Relaxed point defects in Zn2SiS4 (I-42m)

Each is one defect in a periodic cell, named by the atoms that it adds and removes. Nearby atoms may have rearranged, and its site needn't be the most stable one. Unless it was free, the lattice is the bulk crystal's, which may come from another functional.

One interstitial Si atom (S32Si9Zn16, charge +3, atomic moments summing to 0.6 μB), loosely relaxed in r2SCAN:
57
Lattice="-10.941 0 0 0 -10.941 0 -5.4705 -5.4705 9.6722" pbc="T T T"
Si -10.906 -10.897 0.009
S -4.118 -9.664 1.03
S -6.7 -6.841 0.977
S -9.55 -4.159 0.979
S -6.76 -1.274 1.019
S -9.641 -9.588 1.112
S -1.286 -6.56 1.091
S -1.224 -1.284 1.106
S -4.25 -4.34 1.234
Si -2.107 -4.539 1.464
Zn -8.162 -5.549 2.212
Zn -5.407 -8.251 2.328
Zn -5.444 -2.578 2.344
Zn -8.155 -10.894 2.369
Zn -2.686 -10.91 2.358
Zn -10.782 -2.698 2.353
Zn -10.912 -8.214 2.504
S -3.914 -6.923 3.544
S -12.399 -4.088 3.565
S -6.851 -4.052 3.576
S -9.38 -12.417 3.69
S -3.995 -12.363 3.678
S -12.402 -9.469 3.716
S -6.834 -9.484 3.688
S -9.412 -6.864 3.669
Si -8.142 -8.196 4.73
Zn -5.358 -5.545 4.708
Si -2.723 -2.736 4.716
Si -2.746 -8.191 4.833
Si -8.142 -2.769 4.822
S -12.352 -12.468 5.841
S -6.817 -12.422 5.857
S -4.017 -9.494 5.937
S -9.416 -9.439 5.871
S -12.366 -6.898 5.89
S -9.434 -4.087 5.856
S -3.974 -4.049 5.945
S -6.863 -6.89 5.971
Zn -8.179 -10.977 7.089
Zn -10.875 -13.733 7.163
Zn -13.602 -10.956 7.152
Zn -10.9 -8.184 7.177
Zn -5.477 -13.671 7.272
Zn -5.365 -8.183 7.289
Zn -13.566 -5.526 7.296
Zn -8.217 -5.434 7.317
S -12.165 -15.114 8.518
S -15.022 -12.281 8.504
S -9.541 -12.287 8.454
S -12.125 -9.705 8.476
S -6.717 -9.703 8.479
S -9.611 -6.806 8.55
S -6.742 -15.092 8.577
S -15.086 -6.714 8.577
Si -10.888 -11.066 9.513
Si -16.265 -10.951 9.543
Si -10.889 -5.476 9.618

S in place of one Zn atom (S33Si8Zn15, charge +2), loosely relaxed in r2SCAN:
56
Lattice="-10.941 0 0 0 -10.941 0 -5.4705 -5.4705 9.6722" pbc="T T T"
S -9.507 -9.655 0.885
S -4.201 -9.652 1.085
S -6.76 -6.772 1.073
S -4.161 -4.193 1.095
S -9.612 -4.127 1.068
S -6.767 -1.306 1.083
S -1.306 -1.231 1.109
S -1.03 -6.822 1.341
Zn -8.064 -5.329 2.294
Zn -8.221 -10.986 2.382
Zn -2.814 -10.939 2.42
Zn -5.497 -8.235 2.377
Zn -10.976 -2.71 2.377
Zn -5.462 -2.724 2.401
S -10.735 -8.035 2.464
Zn -2.963 -5.344 2.671
S -9.51 -12.398 3.692
S -4.045 -12.396 3.738
S -6.973 -9.488 3.686
S -9.459 -6.781 3.7
S -12.381 -4.009 3.733
S -6.877 -4.021 3.746
S -4.094 -6.979 3.759
S -12.53 -9.61 3.875
Si -13.677 -13.656 4.846
Si -8.212 -2.732 4.805
Si -8.196 -8.264 4.88
Si -2.801 -8.227 4.911
S -12.366 -12.383 5.933
S -6.926 -12.37 5.895
S -9.541 -9.501 5.92
S -12.404 -6.926 5.93
S -9.504 -4.037 5.894
S -4.019 -4.03 5.924
S -4.075 -9.488 6.041
S -6.975 -6.919 5.957
Zn -10.933 -13.695 7.238
Zn -5.496 -13.686 7.18
Zn -8.24 -10.991 7.218
Zn -13.633 -10.946 7.244
Zn -13.677 -5.472 7.237
Zn -10.956 -8.189 7.268
Zn -5.563 -8.233 7.328
Zn -8.259 -5.436 7.28
S -12.228 -15.135 8.539
S -6.789 -15.074 8.548
S -15.075 -12.289 8.53
S -9.622 -12.269 8.576
S -12.2 -9.672 8.563
S -9.652 -6.771 8.571
S -15.168 -6.748 8.553
S -6.788 -9.782 8.657
Si -16.247 -10.943 9.62
Si -5.523 -5.451 9.622
Si -10.914 -10.966 9.653
Si -10.951 -5.479 9.655

S in place of one Zn atom (S33Si8Zn15, charge +1, atomic moments summing to 0.7 μB), relaxed in r2SCAN:
56
Lattice="-10.941 0 0 0 -10.941 0 -5.4705 -5.4705 9.6722" pbc="T T T"
Si -5.459 -5.491 0
S -9.513 -9.788 0.854
S -4.199 -9.668 1.098
S -6.777 -6.766 1.09
S -4.157 -4.21 1.111
S -9.606 -4.1 1.077
S -6.74 -1.336 1.089
S -1.312 -1.3 1.09
S -1.102 -6.659 1.349
Zn -8.254 -11.02 2.334
Zn -8.097 -5.344 2.343
Zn -2.756 -10.945 2.417
Zn -5.499 -8.237 2.38
S -10.65 -7.768 2.389
Zn -10.978 -2.721 2.404
Zn -5.436 -2.732 2.409
Zn -2.887 -5.395 2.63
S -7.056 -9.446 3.637
S -9.504 -12.405 3.716
S -4.018 -12.407 3.732
S -4.067 -7.003 3.747
S -6.876 -3.998 3.75
S -12.46 -9.625 3.83
S -9.506 -6.627 3.829
S -12.384 -4.013 3.773
Si -8.196 -13.658 4.832
Si -13.677 -13.661 4.874
Si -2.774 -8.297 4.862
Si -8.248 -8.208 4.851
S -6.909 -12.359 5.924
S -9.55 -9.483 5.913
S -12.421 -6.972 5.923
S -6.973 -6.917 5.928
S -9.476 -4.009 5.943
S -12.38 -12.381 5.971
S -4.09 -9.553 5.965
S -4.022 -4.023 5.958
Zn -5.494 -13.685 7.239
Zn -8.246 -10.969 7.212
Zn -5.551 -8.265 7.231
Zn -13.691 -5.518 7.235
Zn -10.94 -13.693 7.262
Zn -13.675 -10.945 7.261
Zn -10.97 -8.2 7.267
Zn -8.223 -5.448 7.287
S -12.215 -15.172 8.525
S -15.181 -6.838 8.473
S -6.761 -15.125 8.566
S -15.114 -12.255 8.582
S -9.63 -12.251 8.584
S -12.216 -9.674 8.574
S -6.803 -9.722 8.607
S -9.65 -6.78 8.557
Si -16.3 -10.877 9.632
Si -5.477 -5.536 9.615
Si -10.941 -5.498 9.662

S in place of one Si atom (S33Si7Zn16, charge +1, atomic moments summing to 0.7 μB), loosely relaxed in r2SCAN:
56
Lattice="-10.941 0 0 0 -10.941 0 -5.4705 -5.4705 9.6722" pbc="T T T"
S -10.933 -10.934 0.032
Si -5.466 -10.939 0.001
Si -10.939 -5.469 0
Si -5.467 -5.47 0.01
S -4.172 -9.653 1.099
S -9.504 -9.504 1.073
S -6.759 -6.759 1.11
S -1.287 -6.762 1.097
S -9.654 -4.175 1.1
S -4.178 -4.177 1.109
S -1.442 -1.443 1.075
S -6.76 -1.284 1.099
Zn -2.751 -10.96 2.421
Zn -8.176 -10.929 2.43
Zn -10.93 -8.183 2.424
Zn -5.46 -8.202 2.404
Zn -8.199 -5.463 2.406
Zn -2.737 -5.475 2.406
Zn -10.956 -2.757 2.427
Zn -5.471 -2.739 2.407
S -9.506 -12.374 3.709
S -4.037 -12.392 3.741
S -12.378 -9.504 3.711
S -6.899 -9.482 3.74
S -9.486 -6.904 3.736
S -4.017 -6.921 3.724
S -12.395 -4.039 3.743
S -6.922 -4.015 3.725
Si -8.203 -8.201 4.837
Si -2.731 -8.206 4.823
Si -8.208 -2.727 4.821
Si -2.737 -2.736 4.837
S -12.393 -12.392 5.944
S -9.488 -9.486 5.944
S -6.902 -6.898 5.941
S -4.04 -4.035 5.942
S -6.932 -12.391 5.963
S -4.005 -9.482 5.969
S -12.397 -6.93 5.969
S -9.486 -4.004 5.964
Zn -5.422 -13.627 7.225
Zn -5.523 -8.255 7.225
Zn -8.252 -5.515 7.225
Zn -13.625 -5.411 7.227
Zn -10.941 -13.658 7.263
Zn -13.657 -10.944 7.265
Zn -8.221 -10.94 7.264
Zn -10.936 -8.22 7.265
S -6.709 -15.164 8.6
S -12.219 -15.106 8.575
S -15.108 -12.223 8.575
S -9.652 -12.227 8.577
S -12.224 -9.655 8.573
S -6.772 -9.659 8.574
S -9.654 -6.77 8.575
S -15.167 -6.705 8.608

Zn in place of one S atom (S31Si8Zn17, charge +2), relaxed in r2SCAN:
56
Lattice="-10.941 0 0 0 -10.941 0 -5.4705 -5.4705 9.6722" pbc="T T T"
Si -10.963 -5.512 0.046
Si -5.53 -10.948 0.071
S -4.238 -9.634 1.107
S -6.807 -6.797 1.117
S -1.342 -6.802 1.112
S -9.653 -4.218 1.086
S -4.23 -4.224 1.103
S -6.827 -1.332 1.127
S -1.061 -1.043 1.105
Zn -2.717 -10.924 2.337
Zn -10.938 -2.7 2.328
Zn -5.449 -8.158 2.441
Zn -2.779 -5.455 2.436
Zn -8.184 -5.439 2.42
Zn -5.471 -2.782 2.431
Zn -11.229 -7.853 2.817
Zn -7.815 -11.236 2.872
S -4.002 -12.376 3.649
S -9.436 -6.902 3.744
S -12.381 -3.984 3.653
S -9.534 -12.406 3.763
S -12.412 -9.528 3.767
S -6.898 -9.419 3.774
S -4.03 -6.918 3.773
S -6.938 -4.035 3.767
Si -2.725 -2.713 4.774
Si -8.234 -8.216 4.926
Si -2.775 -8.246 4.872
Si -8.274 -2.788 4.868
S -12.391 -12.375 5.908
S -6.982 -12.373 5.89
S -12.36 -6.947 5.89
S -4.014 -4.004 5.877
S -9.532 -9.517 5.974
S -4.059 -9.518 5.978
S -6.954 -6.924 6.006
S -9.564 -4.074 5.965
Zn -5.551 -13.703 7.109
Zn -13.713 -5.544 7.109
Zn -10.97 -13.646 7.219
Zn -13.651 -10.953 7.224
Zn -8.251 -10.969 7.285
Zn -10.973 -8.224 7.289
Zn -5.497 -8.21 7.29
Zn -8.24 -5.471 7.3
S -6.765 -15.078 8.502
S -15.096 -6.752 8.501
S -12.341 -15.137 8.565
S -15.141 -12.329 8.56
S -9.69 -12.273 8.581
S -12.272 -9.677 8.579
S -6.748 -9.723 8.573
S -9.733 -6.728 8.6
Si -16.216 -16.202 9.554
Zn -14.463 -14.462 9.631
Si -10.981 -10.973 9.66

Zn in place of one S atom (S31Si8Zn17, charge +4), relaxed in r2SCAN:
56
Lattice="-10.941 0 0 0 -10.941 0 -5.4705 -5.4705 9.6722" pbc="T T T"
Si -5.504 -10.962 0.092
Si -10.962 -5.511 0.103
S -4.22 -9.621 1.096
S -1.332 -6.832 1.127
S -9.623 -4.217 1.098
S -4.179 -4.177 1.097
S -6.829 -1.333 1.112
S -1.33 -1.325 1.192
S -6.704 -6.704 1.261
Zn -2.828 -10.908 2.444
Zn -2.782 -5.473 2.427
Zn -10.91 -2.824 2.442
Zn -5.475 -2.782 2.427
Zn -5.397 -8.257 2.531
Zn -8.256 -5.393 2.531
Zn -7.832 -11.248 2.852
Zn -11.262 -7.83 2.888
S -4.059 -12.398 3.723
S -12.404 -4.05 3.724
S -9.539 -12.407 3.774
S -12.413 -9.552 3.793
S -6.907 -9.457 3.798
S -9.439 -6.923 3.786
S -4.031 -6.922 3.784
S -6.918 -4.03 3.785
Si -2.755 -2.748 4.799
Si -2.785 -8.255 4.879
Si -8.235 -8.244 4.949
Si -8.249 -2.777 4.874
S -12.422 -12.407 5.94
S -4.087 -9.555 5.94
S -9.57 -4.082 5.915
S -4.071 -4.065 5.859
S -6.972 -12.406 5.961
S -9.538 -9.538 5.993
S -12.408 -6.972 5.954
S -6.943 -6.94 6.026
Zn -5.529 -13.779 7.112
Zn -13.783 -5.528 7.105
Zn -10.901 -13.631 7.164
Zn -13.651 -10.906 7.184
Zn -5.514 -8.323 7.248
Zn -8.333 -5.504 7.225
Zn -8.245 -10.976 7.296
Zn -10.975 -8.247 7.294
S -12.296 -15.168 8.494
S -15.164 -12.311 8.516
S -6.807 -15.125 8.59
S -9.681 -12.283 8.602
S -12.279 -9.685 8.599
S -6.743 -9.749 8.605
S -15.125 -6.792 8.603
S -9.739 -6.742 8.597
Si -5.857 -5.847 9.321
Zn -13.35 -13.374 9.421
Si -10.906 -10.909 9.643

Zn in place of one S atom (S31Si8Zn17, charge -2), relaxed in r2SCAN:
56
Lattice="-10.941 0 0 0 -10.941 0 -5.4705 -5.4705 9.6722" pbc="T T T"
Si -5.505 -5.49 0.038
Si -0.062 -5.488 0.03
Si -5.482 -0.049 0.021
S -1.208 -1.2 1.03
S -4.219 -9.669 1.121
Zn -9.469 -9.423 1.071
S -1.402 -6.682 1.131
S -9.68 -4.22 1.12
S -4.205 -4.189 1.107
S -6.696 -1.377 1.112
S -6.788 -6.774 1.158
Zn -8.097 -10.788 2.283
Zn -10.8 -8.053 2.308
Zn -2.629 -10.903 2.358
Zn -5.436 -2.74 2.438
Zn -10.916 -2.633 2.355
Zn -5.502 -8.238 2.484
Zn -8.25 -5.495 2.49
Zn -2.761 -5.417 2.451
S -9.427 -12.344 3.646
S -3.963 -12.368 3.689
S -12.352 -9.412 3.662
S -4.021 -6.921 3.746
S -12.379 -3.954 3.699
S -6.931 -4.003 3.743
S -6.822 -9.487 3.909
S -9.499 -6.804 3.932
Si -13.658 -13.644 4.838
Si -8.252 -13.638 4.804
Si -13.655 -8.237 4.811
Si -8.192 -8.187 4.864
S -6.953 -12.369 5.929
S -4.005 -9.558 5.891
S -12.385 -6.942 5.936
S -9.561 -3.976 5.899
S -4.004 -3.991 5.933
S -12.383 -12.366 5.972
S -9.502 -9.493 5.96
S -6.922 -6.917 5.973
Zn -5.557 -13.709 7.231
Zn -5.471 -8.271 7.159
Zn -13.716 -5.536 7.234
Zn -8.278 -5.465 7.163
Zn -10.975 -13.697 7.281
Zn -13.731 -10.973 7.283
Zn -8.235 -10.95 7.263
Zn -10.955 -8.225 7.265
S -6.862 -15.161 8.422
S -15.159 -6.855 8.419
S -6.752 -9.67 8.525
S -9.667 -6.755 8.532
S -12.263 -15.18 8.568
S -15.192 -12.275 8.582
S -9.694 -12.239 8.587
S -12.252 -9.689 8.575
Si -16.287 -16.285 9.527

Zn in place of one S atom (S31Si8Zn17, charge -4), relaxed in r2SCAN:
56
Lattice="-10.941 0 0 0 -10.941 0 -5.4705 -5.4705 9.6722" pbc="T T T"
Si -0.162 -0.165 0.122
Zn -9.519 -9.531 0.747
S -6.761 -6.754 1.1
S -1.341 -6.61 1.079
S -4.197 -4.184 1.093
S -6.62 -1.337 1.08
S -4.122 -9.73 1.178
S -9.73 -4.118 1.185
S -1.559 -1.554 1.151
Zn -10.733 -8.167 2.111
Zn -8.213 -10.769 2.153
Zn -5.471 -8.261 2.412
Zn -8.255 -5.465 2.419
Zn -2.739 -5.409 2.436
Zn -5.418 -2.727 2.444
Zn -2.659 -11.013 2.51
Zn -11.023 -2.662 2.512
S -9.437 -12.33 3.63
S -12.318 -9.431 3.622
S -3.988 -6.947 3.659
S -6.942 -3.986 3.676
S -4.024 -12.429 3.822
S -6.865 -9.51 3.776
S -9.509 -6.859 3.781
S -12.429 -4.032 3.821
Si -8.208 -13.592 4.799
Si -13.591 -8.211 4.785
Si -8.186 -8.189 4.763
Si -2.819 -2.824 4.977
S -4.009 -9.551 5.765
S -6.9 -6.908 5.841
S -9.543 -4.001 5.788
S -9.475 -9.475 5.888
S -6.927 -12.493 6.014
S -12.419 -12.417 5.989
S -12.508 -6.933 6.013
S -4.057 -4.068 6.07
Zn -8.164 -10.96 7.136
Zn -5.453 -8.261 7.076
Zn -10.961 -8.161 7.13
Zn -8.252 -5.466 7.082
Zn -10.838 -13.652 7.187
Zn -13.66 -10.836 7.179
Zn -4.95 -14.152 8.297
Zn -14.158 -4.952 8.26
S -6.971 -15.304 8.547
S -11.946 -15.181 8.491
S -9.642 -12.188 8.539
S -15.184 -11.944 8.492
S -12.194 -9.636 8.528
S -6.827 -9.576 8.457
S -15.301 -6.975 8.547
S -9.581 -6.838 8.465
Si -10.95 -10.94 9.659
Si -5.55 -10.788 9.658
Si -10.796 -5.555 9.658

Zn in place of one S atom (S31Si8Zn17, charge +3, atomic moments summing to 0.5 μB), relaxed in r2SCAN:
56
Lattice="-10.941 0 0 0 -10.941 0 -5.4705 -5.4705 9.6722" pbc="T T T"
Si -5.501 -10.971 0.097
Si -10.97 -5.496 0.087
S -4.214 -9.654 1.121
S -1.345 -6.82 1.103
S -9.658 -4.206 1.115
S -4.197 -4.2 1.092
S -6.829 -1.344 1.112
S -1.33 -1.321 1.091
S -6.721 -6.722 1.245
Zn -2.759 -10.995 2.405
Zn -2.774 -5.471 2.431
Zn -5.475 -2.785 2.427
Zn -10.994 -2.747 2.401
Zn -5.398 -8.27 2.525
Zn -8.273 -5.395 2.519
Zn -7.864 -11.251 2.828
Zn -11.246 -7.901 2.793
S -4.059 -12.408 3.723
S -9.461 -6.95 3.747
S -12.403 -4.05 3.725
S -9.55 -12.421 3.77
S -12.426 -9.559 3.772
S -6.924 -9.465 3.781
S -4.029 -6.925 3.769
S -6.927 -4.038 3.774
Si -2.768 -2.766 4.805
Si -2.78 -8.253 4.872
Si -8.242 -8.241 4.938
Si -8.263 -2.791 4.871
S -12.427 -12.425 5.942
S -6.972 -12.42 5.942
S -12.41 -6.959 5.94
S -9.554 -4.106 5.931
S -4.063 -4.062 5.897
S -9.539 -9.535 5.994
S -4.088 -9.525 5.952
S -6.956 -6.941 6.006
Zn -5.578 -13.814 7.157
Zn -10.91 -13.67 7.169
Zn -13.655 -10.902 7.17
Zn -13.817 -5.582 7.157
Zn -8.238 -10.992 7.282
Zn -10.986 -8.23 7.284
Zn -5.499 -8.227 7.297
Zn -8.252 -5.492 7.29
S -12.298 -15.178 8.505
S -15.17 -12.292 8.503
S -6.814 -15.125 8.587
S -9.687 -12.294 8.59
S -12.283 -9.683 8.593
S -6.742 -9.745 8.574
S -15.129 -6.803 8.6
S -9.745 -6.741 8.589
Zn -13.411 -13.413 9.436
Si -10.922 -10.926 9.626
Si -5.523 -5.51 9.646

Zn in place of one S atom (S31Si8Zn17, charge -3, atomic moments summing to 0.6 μB), relaxed in r2SCAN:
56
Lattice="-10.941 0 0 0 -10.941 0 -5.4705 -5.4705 9.6722" pbc="T T T"
Si -0.051 -5.402 0.024
Si -0.288 -10.966 0.08
Zn -9.494 -9.479 0.607
S -6.736 -6.769 1.116
S -1.27 -6.73 1.13
S -4.171 -4.206 1.107
S -1.564 -1.474 1.134
S -6.669 -1.263 1.093
S -4.124 -9.699 1.169
S -9.72 -4.145 1.174
Zn -8.223 -10.621 2.213
Zn -10.755 -8.375 2.289
Zn -5.449 -8.247 2.439
Zn -8.233 -5.471 2.41
Zn -2.706 -5.471 2.431
Zn -5.447 -2.725 2.398
Zn -11.007 -2.634 2.448
Zn -2.724 -11.006 2.521
S -9.431 -12.298 3.581
S -12.338 -9.503 3.706
S -3.969 -6.956 3.698
S -9.475 -6.926 3.742
S -6.941 -3.985 3.663
S -4.069 -12.421 3.815
S -6.83 -9.519 3.809
S -12.419 -4.006 3.758
Si -8.208 -13.579 4.761
Si -13.588 -8.204 4.845
Si -8.158 -8.204 4.803
Si -2.809 -2.806 4.914
S -9.565 -3.99 5.731
S -9.456 -9.478 5.924
S -3.998 -9.518 5.866
S -6.895 -6.907 5.886
S -6.928 -12.487 5.986
S -12.436 -12.429 5.983
S -12.473 -6.916 6.03
S -4.055 -4.108 5.969
Zn -8.308 -5.46 7.053
Zn -10.829 -13.646 7.168
Zn -8.153 -10.98 7.161
Zn -13.658 -10.874 7.227
Zn -10.958 -8.174 7.167
Zn -5.459 -8.238 7.184
Zn -4.998 -14.169 8.021
Zn -14.14 -4.936 8.109
S -11.958 -15.159 8.477
S -7.035 -15.201 8.472
S -9.625 -12.21 8.546
S -6.796 -9.641 8.514
S -9.589 -6.82 8.487
S -15.128 -12.049 8.566
S -12.186 -9.653 8.555
S -15.346 -6.866 8.634
Si -10.927 -10.955 9.668
Si -10.812 -5.526 9.659

Zn in place of one Si atom (S32Si7Zn17, charge -2), relaxed in r2SCAN:
56
Lattice="-10.941 0 0 0 -10.941 0 -5.4705 -5.4705 9.6722" pbc="T T T"
Zn -10.941 -10.94 0.002
Si -5.469 -10.941 0.002
Si -10.938 -5.466 0.003
Si -5.469 -5.468 0.003
S -4.198 -9.672 1.142
S -9.518 -9.516 1.123
S -6.758 -6.756 1.107
S -1.264 -6.74 1.143
S -9.675 -4.191 1.146
S -4.181 -4.18 1.109
S -1.425 -1.422 1.123
S -6.745 -1.264 1.143
Zn -2.696 -11.033 2.39
Zn -8.243 -10.845 2.394
Zn -10.841 -8.239 2.395
Zn -5.479 -8.219 2.43
Zn -8.219 -5.476 2.429
Zn -2.721 -5.464 2.43
Zn -11.039 -2.69 2.4
Zn -5.465 -2.722 2.431
S -9.493 -12.383 3.675
S -12.379 -9.498 3.672
S -4.006 -6.935 3.721
S -6.933 -4.008 3.726
S -4.044 -12.404 3.78
S -6.892 -9.477 3.788
S -9.476 -6.892 3.785
S -12.404 -4.046 3.786
Si -8.234 -13.646 4.812
Si -13.642 -8.237 4.804
Si -8.173 -8.173 4.872
Si -2.765 -2.764 4.87
S -6.929 -12.359 5.889
S -4.006 -9.519 5.885
S -12.362 -6.929 5.885
S -9.521 -4.009 5.892
S -12.402 -12.399 5.951
S -9.48 -9.477 5.951
S -6.91 -6.911 6.004
S -4.028 -4.026 6.002
Zn -10.933 -13.686 7.242
Zn -13.687 -10.933 7.242
Zn -8.191 -10.947 7.24
Zn -10.947 -8.19 7.239
Zn -5.559 -13.707 7.281
Zn -5.364 -8.167 7.276
Zn -13.71 -5.565 7.277
Zn -8.165 -5.371 7.28
S -12.209 -15.147 8.528
S -6.889 -14.984 8.549
S -15.141 -12.209 8.536
S -6.731 -9.669 8.526
S -9.668 -6.735 8.532
S -9.653 -12.226 8.57
S -12.224 -9.654 8.564
S -14.987 -6.888 8.553

Zn in place of one Si atom (S32Si7Zn17, charge -1, atomic moments summing to 0.7 μB), relaxed in r2SCAN:
56
Lattice="-10.941 0 0 0 -10.941 0 -5.4705 -5.4705 9.6722" pbc="T T T"
Si -5.468 -10.939 0.007
Si -10.939 -5.469 0.008
Si -5.469 -5.468 0.002
S -4.185 -9.662 1.129
S -6.759 -6.757 1.104
S -1.275 -6.753 1.13
S -9.663 -4.184 1.128
S -4.179 -4.177 1.104
S -6.753 -1.274 1.128
S -9.573 -9.571 1.192
S -1.367 -1.365 1.192
Zn -2.738 -11.006 2.43
Zn -8.199 -10.87 2.428
Zn -10.872 -8.198 2.43
Zn -5.47 -8.204 2.422
Zn -8.204 -5.468 2.422
Zn -2.733 -5.467 2.422
Zn -11.008 -2.737 2.429
Zn -5.469 -2.733 2.423
S -9.49 -12.387 3.682
S -12.385 -9.493 3.687
S -4.005 -6.933 3.725
S -6.929 -4.008 3.731
S -4.053 -12.41 3.779
S -6.879 -9.471 3.783
S -9.468 -6.884 3.779
S -12.407 -4.058 3.783
Si -8.228 -13.651 4.82
Si -13.65 -8.229 4.821
Si -8.177 -8.178 4.866
Si -2.759 -2.76 4.866
S -12.398 -12.396 5.946
S -6.934 -12.344 5.89
S -9.483 -9.48 5.946
S -4.005 -9.531 5.893
S -12.348 -6.931 5.893
S -9.534 -4.003 5.891
S -6.91 -6.907 5.989
S -4.03 -4.026 5.99
Zn -10.938 -13.675 7.249
Zn -5.541 -13.669 7.244
Zn -13.677 -10.94 7.25
Zn -8.203 -10.94 7.248
Zn -10.939 -8.201 7.249
Zn -5.395 -8.202 7.243
Zn -13.679 -5.544 7.245
Zn -8.208 -5.397 7.243
S -12.215 -15.144 8.541
S -6.855 -15.023 8.484
S -15.141 -12.221 8.549
S -6.735 -9.665 8.541
S -15.024 -6.858 8.492
S -9.658 -6.738 8.548
S -9.651 -12.227 8.573
S -12.225 -9.653 8.567
Zn -5.473 -5.465 9.649

Si in place of one S atom (S31Si9Zn16, charge -2), relaxed in r2SCAN:
56
Lattice="-10.941 0 0 0 -10.941 0 -5.4705 -5.4705 9.6722" pbc="T T T"
Si -5.486 -5.482 0.015
Si -0.05 -5.437 0.017
Si -5.434 -0.052 0.015
Si -10.839 -10.84 0.093
Si -9.364 -9.356 0.814
S -4.186 -9.682 1.144
S -6.767 -6.764 1.125
S -1.306 -6.715 1.137
S -9.684 -4.185 1.145
S -4.199 -4.196 1.118
S -6.716 -1.299 1.136
S -1.305 -1.301 1.1
Zn -8.336 -10.804 2.278
Zn -10.808 -8.329 2.275
Zn -2.669 -10.953 2.429
Zn -2.734 -5.465 2.425
Zn -10.96 -2.673 2.428
Zn -5.47 -2.734 2.425
Zn -5.506 -8.25 2.459
Zn -8.248 -5.504 2.46
S -9.455 -12.388 3.714
S -4.009 -12.405 3.743
S -12.386 -9.454 3.725
S -4.029 -6.923 3.723
S -12.403 -4.013 3.75
S -6.919 -4.032 3.73
S -6.901 -9.514 3.81
S -9.517 -6.903 3.805
Si -8.199 -8.199 4.837
Si -2.735 -8.21 4.83
Si -8.21 -2.733 4.827
Si -13.688 -13.688 4.872
S -4.044 -9.501 5.907
S -9.498 -4.032 5.916
S -12.395 -12.393 5.966
S -6.925 -12.413 5.968
S -9.494 -9.492 5.956
S -12.42 -6.924 5.975
S -6.924 -6.921 5.954
S -4.019 -4.019 6.001
Zn -10.909 -13.689 7.232
Zn -13.702 -10.913 7.229
Zn -8.203 -10.943 7.249
Zn -5.475 -8.21 7.242
Zn -8.212 -5.476 7.246
Zn -5.522 -13.739 7.344
Zn -10.942 -8.202 7.25
Zn -13.741 -5.519 7.352
S -12.131 -15.191 8.504
S -15.19 -12.141 8.513
S -6.822 -15.179 8.554
S -9.664 -12.228 8.571
S -12.231 -9.669 8.56
S -6.795 -9.625 8.559
S -15.177 -6.83 8.563
S -9.622 -6.804 8.567

Si in place of one S atom (S31Si9Zn16, charge -1, atomic moments summing to 0.4 μB), relaxed in r2SCAN:
56
Lattice="-10.941 0 0 0 -10.941 0 -5.4705 -5.4705 9.6722" pbc="T T T"
Si -5.485 -5.483 0.026
Si -0.035 -5.456 0.018
Si -5.456 -0.035 0.019
S -4.187 -9.669 1.123
Si -9.557 -9.549 1.121
S -6.77 -6.769 1.137
S -1.346 -6.699 1.123
S -9.669 -4.185 1.121
S -4.191 -4.188 1.114
S -6.709 -1.339 1.122
S -1.296 -1.294 1.066
Zn -8.152 -10.894 2.35
Zn -10.889 -8.13 2.345
Zn -2.671 -10.935 2.405
Zn -2.75 -5.439 2.449
Zn -10.94 -2.677 2.402
Zn -5.446 -2.746 2.445
Zn -5.487 -8.237 2.454
Zn -8.232 -5.482 2.452
S -9.448 -12.382 3.701
S -3.989 -12.386 3.726
S -12.373 -9.441 3.7
S -4.025 -6.925 3.737
S -12.383 -3.992 3.734
S -6.921 -4.024 3.743
S -6.87 -9.505 3.824
S -9.501 -6.864 3.823
Si -8.221 -13.672 4.834
Si -13.671 -8.22 4.831
Si -8.202 -8.202 4.843
Si -13.666 -13.666 4.858
S -6.93 -12.392 5.948
S -9.501 -9.498 5.945
S -4.014 -9.526 5.923
S -12.396 -6.929 5.95
S -6.923 -6.92 5.95
S -9.523 -4.013 5.929
S -12.382 -12.379 5.967
S -4.01 -4.006 5.969
Zn -5.474 -8.235 7.205
Zn -8.238 -5.48 7.215
Zn -10.947 -13.688 7.269
Zn -5.516 -13.698 7.275
Zn -13.694 -10.95 7.272
Zn -8.218 -10.948 7.25
Zn -10.945 -8.216 7.252
Zn -13.695 -5.509 7.275
S -6.817 -15.159 8.5
S -6.764 -9.655 8.538
S -15.152 -6.817 8.498
S -12.216 -15.164 8.57
S -15.166 -12.223 8.575
S -9.669 -12.231 8.58
S -12.229 -9.67 8.573
S -9.652 -6.771 8.553
Si -16.381 -5.444 9.624

Si in place of one Zn atom (S32Si9Zn15, charge +2), relaxed in r2SCAN:
56
Lattice="-10.941 0 0 0 -10.941 0 -5.4705 -5.4705 9.6722" pbc="T T T"
Si -5.5 -10.923 0.008
Si -5.448 -5.49 0.011
S -4.198 -9.634 1.109
S -6.752 -6.781 1.109
S -9.635 -4.165 1.08
S -4.16 -4.182 1.102
S -6.788 -1.288 1.102
S -1.31 -1.301 1.085
S -9.764 -9.573 1.209
S -1.177 -6.828 1.211
Zn -2.804 -11.009 2.323
Zn -8.151 -5.411 2.326
Si -10.944 -8.207 2.412
Zn -5.472 -8.206 2.429
Zn -10.941 -2.735 2.403
Zn -5.472 -2.737 2.417
Zn -8.142 -11 2.507
Zn -2.795 -5.409 2.505
S -12.318 -9.375 3.617
S -9.565 -7.039 3.619
S -9.51 -12.403 3.721
S -4.024 -12.367 3.733
S -4.032 -6.903 3.748
S -12.371 -4.008 3.725
S -6.925 -4.048 3.732
S -6.905 -9.51 3.755
Si -13.657 -13.649 4.83
Si -8.228 -2.763 4.831
Si -8.231 -8.316 4.881
Si -13.651 -8.097 4.881
S -12.352 -12.361 5.912
S -6.933 -12.397 5.904
S -3.946 -9.464 5.928
S -7.001 -6.944 5.93
S -9.537 -4.049 5.912
S -4.012 -4.013 5.904
S -9.548 -9.544 5.972
S -12.338 -6.866 5.972
Zn -5.468 -13.672 7.18
Zn -13.618 -10.947 7.248
Zn -10.94 -13.672 7.252
Zn -8.215 -11.003 7.252
Zn -10.945 -8.208 7.318
Zn -5.469 -8.201 7.251
Zn -8.27 -5.464 7.252
Zn -13.671 -5.409 7.254
S -6.802 -15.075 8.528
S -15.079 -12.275 8.534
S -12.25 -15.088 8.589
S -9.631 -12.263 8.597
S -12.219 -9.671 8.598
S -6.728 -9.735 8.569
S -15.157 -6.672 8.579
S -9.669 -6.745 8.6
Si -5.582 -16.385 9.633
Si -16.305 -10.962 9.629
